Relaxed surfaces of Sr3Ta2O8 (C2/c)

Miller indices refer to the conventional cell with roughly a = 10.5 Å, b = 9.2 Å, c = 9.4 Å, beta = 113.0°. A slab's termination, or an adsorbate's site, needn't be the most stable one. Unless it was free, the lattice is the bulk crystal's, which may come from another functional.

A (111) slab (48 O, 18 Sr and 12 Ta atoms), relaxed in r2SCAN:
78
Lattice="6.711 0 0 3.2972 12.7726 0 0 0 29.4204" pbc="T T F"
Sr 2.01 0.436 7.974
O 5.891 10.801 8.15
O 6.456 1.045 8.321
Sr 6.609 3.496 8.701
O 8.758 11.372 8.697
O 2.183 2.812 8.821
Sr 3.823 9.549 9.097
O 4.492 4.329 9.283
O 8.055 8.822 9.45
Ta 7.142 10.417 9.54
O 3.582 0.754 9.638
Ta 5.529 0.288 9.787
O 6.647 5.557 9.942
Ta 3.414 2.933 10.211
O 4.145 7.29 10.396
O 5.298 2.205 10.52
O 5.605 10.133 10.695
Ta 4.995 5.639 10.829
Sr 8.368 6.895 10.989
O 7.858 11.552 11.003
O 0.188 0.081 11.089
O 3.149 4.777 11.177
O 2.482 2.335 11.789
Sr 5.84 12.569 11.903
O 5.465 4.363 12.431
O 5.897 6.709 12.37
Sr 6.718 2.294 12.461
Sr 4.758 8.761 12.487
O 2.292 8.822 12.832
Sr 9.184 11.378 13.074
O 8.276 6.363 13.378
Sr 3.123 4.264 13.527
O 4.839 11.021 13.715
Ta 6.47 5.48 13.884
O 7.205 12.377 13.964
O 7.425 3.883 14.226
O 6.259 8.858 14.344
O 6.143 0.86 14.438
Ta 8.147 8.165 14.403
O 4.9 5.424 14.982
Ta 6.194 10.892 15.018
O 8.081 10.199 15.076
O 3.618 2.401 15.194
Ta 4.573 0.803 15.536
O 7.135 6.679 15.457
O 2.791 8.035 15.706
Sr 1.209 2.019 15.894
O 6.064 12.693 16.043
Sr 5.156 7.679 16.346
O 5.337 10.234 16.588
Sr 2.871 10.295 16.933
O 5.578 1.921 16.99
Sr 4.325 3.99 16.96
O 8.443 12.347 17.05
Sr 1.789 6.488 17.518
O 1.85 3.949 17.631
O 1.183 1.507 18.244
O 4.144 6.203 18.332
O 6.482 7.505 18.417
Sr 5.972 12.161 18.431
Ta 6.048 0.645 18.592
O 8.735 8.923 18.725
O 5.745 4.079 18.9
O 3.484 11.767 19.024
Ta 0.918 3.351 19.209
O 4.396 0.727 19.479
Ta 5.514 5.996 19.633
O 7.461 5.529 19.783
Ta 7.199 8.64 19.88
O 6.285 10.234 19.97
O 6.551 1.955 20.137
Sr 3.806 9.507 20.323
O 2.149 3.472 20.6
Sr 4.434 2.788 20.719
O 5.582 7.685 20.724
O 4.587 5.239 21.1
O 8.449 8.255 21.271
Sr 2.322 5.848 21.446
